Relaxed surfaces of Nb2Ti2SiC3 (P63/mmc)

Miller indices refer to the conventional cell with roughly a = 3.1 Å, c = 22.6 Å. A slab's termination, or an adsorbate's site, needn't be the most stable one. Unless it was free, the lattice is the bulk crystal's, which may come from another functional.

A (10-10) slab (24 C, 16 Nb, 8 Si and 16 Ti atoms), relaxed in r2SCAN with the first 40 atoms held:
64
Lattice="3.0823 0 0 0 23.1721 0 0 0 29.9065" pbc="T T F"
Ti 1.541 1.245 11.839
Ti 1.541 10.341 11.839
C 1.541 14.097 11.839
C 1.541 20.661 11.839
C 0 2.511 12.729
C 0 9.075 12.729
Ti 0 12.831 12.729
Si 0 17.379 12.729
Ti 0 21.927 12.729
C 1.541 0 13.619
Nb 1.541 3.777 13.619
Nb 1.541 7.809 13.619
C 1.541 11.586 13.619
Nb 1.541 15.363 13.619
Nb 1.541 19.395 13.619
Ti 0 1.245 14.508
Si 0 5.793 14.508
Ti 0 10.341 14.508
C 0 14.097 14.508
C 0 20.661 14.508
C 1.541 2.511 15.398
C 1.541 9.075 15.398
Ti 1.541 12.831 15.398
Si 1.541 17.379 15.398
Ti 1.541 21.927 15.398
C 0 0 16.288
Nb 0 3.777 16.288
Nb 0 7.809 16.288
C 0 11.586 16.288
Nb 0 15.363 16.288
Nb 0 19.395 16.288
Ti 1.541 1.245 17.178
Si 1.541 5.793 17.178
Ti 1.541 10.341 17.178
C 1.541 14.097 17.178
C 1.541 20.661 17.178
C 0 2.511 18.068
C 0 9.075 18.068
Ti 0 12.831 18.068
Ti 0 21.927 18.068
Si 0 17.379 7.505
Nb 1.541 15.361 8.422
Nb 1.541 19.397 8.422
C 0 14.059 9.099
C 0 20.699 9.099
Si 1.541 17.379 10.041
Ti 1.541 12.843 10.157
Ti 1.541 21.916 10.157
C 0 0.046 10.903
C 0 11.54 10.903
Nb 0 15.366 10.973
Nb 0 19.392 10.973
Nb 1.541 3.78 18.934
Nb 1.541 7.806 18.934
C 1.541 11.632 19.004
C 1.541 23.126 19.004
Ti 0 1.257 19.75
Ti 0 10.329 19.75
Si 0 5.793 19.866
C 1.541 2.473 20.807
C 1.541 9.113 20.807
Nb 0 3.775 21.484
Nb 0 7.811 21.484
Si 1.541 5.793 22.402

A (10-11) slab (24 C, 16 Nb, 8 Si and 16 Ti atoms), relaxed in r2SCAN with the first 38 atoms held:
64
Lattice="3.0823 0 0 1.5412 23.3253 0 0 0 30.0184" pbc="T T F"
C 3.082 10.899 11.8
Ti 1.541 21.274 12.099
Nb 3.082 14.651 12.232
C 3.082 1.68 12.529
Ti 1.541 9.56 12.541
Nb 3.082 18.657 12.694
C 1.541 13.291 12.971
C 3.082 22.409 13.126
C 3.082 8.201 13.281
Nb 1.541 2.835 13.558
Ti 3.082 11.932 13.71
C 1.541 19.813 13.723
Nb 1.541 6.842 14.02
Ti 3.082 0.219 14.152
Si 3.082 16.45 14.231
C 1.541 10.593 14.452
Si 3.082 4.737 14.673
Ti 3.082 20.968 14.751
Nb 1.541 14.345 14.884
C 1.541 1.374 15.181
Ti 3.082 9.255 15.193
Nb 1.541 18.351 15.346
C 3.082 12.986 15.623
C 1.541 22.103 15.778
C 1.541 7.895 15.932
Nb 3.082 2.53 16.21
Ti 1.541 11.627 16.362
C 3.082 19.507 16.374
Nb 3.082 6.536 16.671
Ti 3.082 23.239 16.804
Si 1.541 16.145 16.883
C 3.082 10.288 17.104
Si 1.541 4.431 17.325
Ti 1.541 20.663 17.403
Nb 3.082 14.04 17.536
C 3.082 1.069 17.833
Ti 1.541 8.949 17.845
C 1.541 12.681 18.275
Nb 3.082 19.338 7.553
C 1.541 20.488 8.378
Si 3.082 17 8.539
Ti 3.082 21.554 9.57
Nb 1.541 14.975 9.707
Nb 1.541 18.941 10.054
C 3.082 13.608 10.22
C 1.541 22.735 10.48
C 3.082 20.103 11.071
Ti 1.541 12.259 11.163
Si 1.541 16.778 11.518
Ti 1.541 0.445 11.578
C 3.082 21.751 18.474
C 3.082 7.602 18.586
Nb 1.541 2.23 18.838
Ti 3.082 11.262 18.925
Nb 1.541 6.237 19.298
Ti 1.541 22.955 19.362
C 1.541 10.001 19.773
Si 3.082 4.127 19.989
Ti 3.082 8.643 20.396
C 1.541 0.722 20.551
C 1.541 7.314 21.308
Nb 3.082 1.937 21.37
Nb 3.082 5.944 21.831
Si 1.541 3.835 22.515

A (10-12) slab (24 C, 16 Nb, 8 Si and 16 Ti atoms), relaxed in r2SCAN with the first 38 atoms held:
64
Lattice="3.0823 0 0 0 23.7792 0 0 0 29.4821" pbc="T T F"
Nb 0 13.772 11.687
C 0 7.245 12.01
Ti 0 22.995 11.986
C 1.541 12.339 12.27
Ti 1.541 20.368 12.294
Nb 1.541 5.812 12.592
Nb 0 17.702 12.592
Ti 0 10.905 12.853
Si 0 3.647 13.007
C 1.541 0.249 13.137
C 1.541 9.492 13.44
C 0 21.382 13.44
C 1.541 18.735 13.744
Si 0 15.337 13.874
Ti 0 8.079 14.028
Nb 0 1.283 14.288
Nb 1.541 13.173 14.288
C 1.541 6.646 14.611
Ti 1.541 22.396 14.587
C 0 11.739 14.871
Ti 0 19.769 14.895
Nb 0 5.213 15.194
Nb 1.541 17.102 15.194
Ti 1.541 10.306 15.454
Si 1.541 3.048 15.608
C 0 23.429 15.738
C 0 8.893 16.042
C 1.541 20.783 16.042
C 0 18.136 16.345
Si 1.541 14.738 16.475
Ti 1.541 7.48 16.629
Nb 1.541 0.684 16.89
Nb 0 12.573 16.89
C 0 6.047 17.212
Ti 0 21.796 17.188
C 1.541 11.14 17.472
Ti 1.541 19.17 17.496
Nb 1.541 4.613 17.795
Nb 0 18.952 7.562
Si 0 16.52 8.28
C 1.541 20.009 8.506
Nb 1.541 14.377 9.212
C 0 12.964 9.569
Ti 0 20.942 9.803
Nb 1.541 18.288 10.001
Ti 1.541 11.514 10.346
C 0 10.087 10.811
C 1.541 22.039 10.817
C 0 19.329 11.14
Si 1.541 15.97 11.208
Ti 1.541 8.736 11.516
Ti 0 9.649 17.966
Si 0 2.415 18.274
C 1.541 22.836 18.342
C 1.541 8.298 18.671
C 0 20.126 18.665
Ti 0 6.872 19.136
Nb 0 0.097 19.481
Ti 1.541 21.222 19.679
C 1.541 5.422 19.913
Nb 0 4.008 20.27
C 0 22.155 20.976
Si 1.541 1.866 21.202
Nb 1.541 23.212 21.92

A (20-23) slab (48 C, 32 Nb, 16 Si and 32 Ti atoms), relaxed in r2SCAN with the first 71 atoms held:
128
Lattice="3.0823 0 0 1.5412 47.031 0 0 0 29.1231" pbc="T T F"
Ti 3.082 23.455 11.752
Ti 1.541 9.129 11.986
Nb 3.082 14.229 11.964
Nb 1.541 30.074 11.993
Ti 3.082 35.175 11.972
C 3.082 45.667 11.979
Ti 1.541 20.849 12.205
C 1.541 43.042 12.428
Si 3.082 27.936 12.527
Nb 1.541 2.358 12.622
C 3.082 7.731 12.647
C 1.541 12.83 12.625
C 1.541 33.796 12.636
Nb 3.082 18.203 12.651
Si 3.082 39.656 12.746
C 1.541 24.55 12.845
Ti 1.541 46.743 13.068
Nb 1.541 6.332 13.308
Ti 3.082 11.432 13.287
C 3.082 21.925 13.294
Ti 3.082 32.418 13.301
Nb 1.541 37.518 13.279
Ti 3.082 44.137 13.52
C 1.541 19.299 13.743
Si 3.082 4.193 13.842
Nb 3.082 25.646 13.937
C 3.082 36.119 13.941
C 1.541 10.053 13.951
C 1.541 31.019 13.962
Nb 1.541 41.491 13.966
Si 3.082 15.913 14.061
C 1.541 0.808 14.16
Ti 1.541 23 14.383
Ti 3.082 8.675 14.616
Nb 1.541 13.775 14.595
Nb 3.082 29.62 14.624
Ti 1.541 34.72 14.602
C 1.541 45.213 14.609
Ti 3.082 20.395 14.835
C 3.082 42.587 15.058
Si 1.541 27.482 15.157
Nb 3.082 1.903 15.252
C 1.541 7.276 15.278
C 3.082 12.376 15.256
Nb 1.541 17.749 15.281
C 3.082 33.342 15.267
Si 1.541 39.201 15.376
C 3.082 24.096 15.475
Ti 3.082 46.288 15.698
Nb 3.082 5.877 15.939
Ti 1.541 10.977 15.917
C 1.541 21.47 15.924
Ti 1.541 31.963 15.931
Nb 3.082 37.063 15.91
Ti 1.541 43.683 16.151
C 3.082 18.844 16.374
Si 1.541 3.739 16.472
C 3.082 9.599 16.582
Nb 1.541 25.192 16.567
C 3.082 30.564 16.593
C 1.541 35.664 16.571
Nb 3.082 41.037 16.596
Si 1.541 15.459 16.691
C 3.082 0.353 16.79
Ti 3.082 22.546 17.013
Ti 1.541 8.22 17.247
Nb 3.082 13.32 17.225
Ti 3.082 34.265 17.232
C 3.082 44.758 17.239
Nb 1.541 29.165 17.254
Ti 1.541 19.94 17.466
Nb 3.082 19.155 7.531
Si 3.082 40.545 7.599
Nb 1.541 38.397 8.165
Si 3.082 16.78 8.414
C 1.541 20.22 8.423
C 3.082 36.995 8.608
Nb 1.541 42.381 8.853
Ti 1.541 35.619 9.443
Nb 1.541 14.69 9.461
Ti 3.082 21.259 9.7
C 3.082 43.538 9.738
C 3.082 13.3 9.895
Nb 1.541 18.606 10.032
C 3.082 34.211 9.991
Si 1.541 40.112 10.099
C 3.082 25.124 10.393
Ti 1.541 11.888 10.747
C 1.541 22.308 10.651
Nb 3.082 37.962 10.676
Ti 1.541 32.909 10.752
Ti 1.541 44.579 11.002
C 3.082 19.718 11.105
C 3.082 10.477 11.258
Nb 1.541 26.018 11.264
C 3.082 31.387 11.289
C 1.541 36.557 11.309
Si 1.541 16.386 11.383
Nb 3.082 41.933 11.362
C 3.082 1.474 11.732
C 1.541 42.06 17.708
Nb 1.541 1.443 17.9
C 3.082 6.826 17.911
C 1.541 12.024 17.945
Si 3.082 26.967 17.896
C 1.541 32.929 17.951
C 1.541 23.651 18.149
Ti 1.541 45.879 18.297
Nb 1.541 5.424 18.548
Ti 3.082 10.482 18.472
Ti 3.082 31.518 18.463
C 3.082 20.997 18.642
Ti 3.082 43.262 18.655
Si 3.082 3.225 19.22
C 1.541 9.189 19.225
Nb 3.082 24.757 19.25
C 1.541 30.147 19.307
Ti 1.541 22.08 19.46
C 3.082 46.939 19.458
Ti 3.082 7.774 19.773
Nb 3.082 28.749 19.761
C 1.541 44.29 19.885
Si 1.541 26.627 20.398
Nb 3.082 1.007 20.571
C 1.541 6.416 20.61
Ti 3.082 45.336 20.727
Nb 3.082 5.02 21.067
Si 1.541 2.893 21.704
